Relaxed structures from a DFT study of perovskite SrTiO3 with 1 Al for Ti and 1 interstitial H in 8 formula units; lowest arrangement found, stress-free

They can include metastable forms, forms that only their symmetry keeps from distorting, and reference structures, such as a clean host or a free molecule. Many lattices were held, and may come from another functional. Learned potentials proposed many of the starting structures, and made any amorphous part.

A crystal, started in the perovskite structure (1 Al, 1 H, 24 O, 8 Sr and 7 Ti atoms), loosely relaxed in PBEsol with the lattice free:
41
Lattice="7.7354 0.0074 0.0096 0.0074 7.8206 0.0006 0.0096 0.0006 7.7725" pbc="T T T"
O 5.727 1.94 0.04
O 1.97 2.014 0.025
O 1.537 5.752 0.031
Sr 3.942 0.087 0.062
Sr 7.687 0.103 0.072
Sr 3.946 3.844 0.07
Sr 7.659 3.805 0.08
O 3.813 5.848 1.693
Ti 1.972 5.892 1.846
O 7.698 1.946 1.928
O 1.91 7.781 1.866
O 3.857 1.946 2.023
Ti 1.93 1.988 1.968
Al 5.774 1.953 1.973
O 1.905 3.904 2.041
O 5.781 3.906 1.96
Ti 5.859 5.868 2.029
O 5.779 7.814 1.983
O 7.731 5.864 2.342
Sr 3.9 0.089 3.89
Sr 7.64 0.161 3.881
O 1.859 1.844 3.918
O 5.819 1.959 3.903
Sr 7.639 3.759 3.88
Sr 3.891 3.86 3.889
O 5.469 5.849 3.913
O 2.167 5.921 3.918
H 1.177 5.863 3.993
O 7.742 5.868 5.451
O 3.849 1.943 5.8
O 1.901 3.894 5.787
O 5.777 7.8 5.837
O 7.717 1.921 5.915
Ti 1.927 2.016 5.864
Ti 5.783 1.971 5.865
O 5.803 3.905 5.863
Ti 5.902 5.882 5.858
Ti 2.013 5.915 6.006
O 1.934 7.777 5.98
O 3.833 5.826 6.15
O 6.086 5.873 7.779

A crystal, started in the perovskite structure (1 Al, 1 H, 24 O, 8 Sr and 7 Ti atoms), relaxed in PBEsol with the lattice free:
41
Lattice="7.7978 -0.0004 0.0151 -0.0004 7.8047 0.0011 0.0152 0.0012 7.7266" pbc="T T T"
Sr 0.061 0 0.012
Sr 0.059 3.906 0.012
O 2.079 5.849 0.006
O 3.873 1.939 1.704
O 7.774 5.843 1.786
Ti 2.008 1.954 1.942
O 1.924 3.906 1.938
O 5.803 3.895 1.939
Ti 1.971 5.857 1.911
Ti 5.882 5.864 1.914
O 1.909 7.797 1.933
Ti 5.865 1.962 2.016
O 5.819 7.802 1.965
O 3.871 5.857 2.074
O 7.737 1.955 2.197
Sr 3.879 4.012 3.82
Sr 3.879 7.704 3.821
O 2.176 1.948 3.884
O 5.47 1.959 3.922
Sr 0.068 3.936 3.868
O 5.977 5.836 3.871
O 1.791 5.856 3.854
Sr 0.067 7.776 3.867
H 4.041 1.956 5.028
O 0.028 1.945 5.565
O 3.894 5.847 5.65
O 1.925 0.004 5.799
O 5.844 0.014 5.795
Al 1.895 1.952 5.807
O 1.913 3.899 5.793
O 5.859 3.883 5.822
Ti 1.981 5.854 5.792
Ti 5.893 5.861 5.8
Ti 6.038 1.957 5.863
O 3.818 1.957 5.993
O 7.775 5.859 5.963
O 6.047 1.935 7.733
O 1.738 1.954 7.717
Sr 3.905 3.912 7.705
O 5.669 5.861 7.737
Sr 3.905 7.802 7.703

A crystal, started in the perovskite structure (1 Al, 1 H, 24 O, 8 Sr and 7 Ti atoms), relaxed in r2SCAN+rVV10 with the lattice free:
41
Lattice="7.8052 -0.0004 0.0099 -0.0004 7.8065 0.0004 0.0099 0.0005 7.7449" pbc="T T T"
Sr 0.051 3.904 0.011
O 2.041 5.853 0.005
Sr 0.052 7.805 0.011
O 3.881 1.947 1.744
O 7.787 5.85 1.829
Ti 2.001 1.952 1.948
O 1.929 3.908 1.941
O 5.823 3.9 1.942
Ti 1.964 5.856 1.914
Ti 5.882 5.857 1.916
O 1.923 7.8 1.938
O 5.83 0 1.955
Ti 5.867 1.954 2.005
O 3.88 5.857 2.034
O 7.755 1.954 2.159
Sr 3.881 4.01 3.826
Sr 3.882 7.702 3.827
O 2.149 1.95 3.901
O 5.534 1.957 3.92
Sr 0.06 3.93 3.877
O 5.942 5.848 3.875
O 1.837 5.856 3.862
Sr 0.06 7.781 3.876
H 3.989 1.953 5.029
O 0.026 1.949 5.619
O 3.896 5.852 5.702
O 1.924 0.008 5.813
O 5.847 0.016 5.809
Al 1.887 1.952 5.826
O 1.919 3.895 5.81
O 5.853 3.887 5.822
Ti 1.972 5.855 5.805
Ti 5.887 5.856 5.808
Ti 6.033 1.952 5.864
O 7.782 5.857 5.925
O 3.814 1.954 5.982
O 6.012 1.945 7.742
O 1.773 1.953 7.733
Sr 3.897 3.908 7.722
O 5.724 5.861 7.75
Sr 3.897 7.804 7.721

A crystal, started in the perovskite structure (1 Al, 1 H, 24 O, 8 Sr and 7 Ti atoms), relaxed in LDA with the lattice free:
41
Lattice="7.707 -0.0011 0.0157 -0.0011 7.7435 0.0007 0.0157 0.0007 7.6541" pbc="T T T"
O 5.974 1.925 0.012
Sr 0.045 3.871 0.011
O 2.095 5.805 0.004
Sr 0.045 7.742 0.012
O 3.839 1.93 1.68
O 7.694 5.802 1.741
O 5.762 0.002 1.947
Ti 1.959 1.936 1.926
O 1.908 3.877 1.917
O 5.751 3.868 1.927
Ti 1.929 5.808 1.892
Ti 5.794 5.808 1.9
O 1.898 7.738 1.915
Ti 5.775 1.936 1.992
O 3.838 5.811 2.079
O 7.662 1.939 2.186
O 2.167 1.934 3.849
Sr 0.053 3.902 3.831
Sr 3.817 3.975 3.786
O 1.755 5.809 3.817
O 5.947 5.797 3.835
Sr 3.819 7.644 3.789
Sr 0.052 7.713 3.831
O 5.393 1.944 3.891
H 4.011 1.94 4.97
O 0.034 1.933 5.5
O 3.859 5.804 5.571
O 1.909 0.006 5.743
O 5.785 0.015 5.746
O 1.901 3.866 5.74
Ti 1.938 5.808 5.741
Ti 5.803 5.807 5.746
Al 1.879 1.936 5.751
Ti 5.964 1.934 5.806
O 5.793 3.856 5.766
O 3.784 1.939 5.939
O 7.695 5.811 5.936
Sr 3.849 0 7.631
O 1.717 1.938 7.643
Sr 3.849 3.874 7.633
O 5.587 5.817 7.664
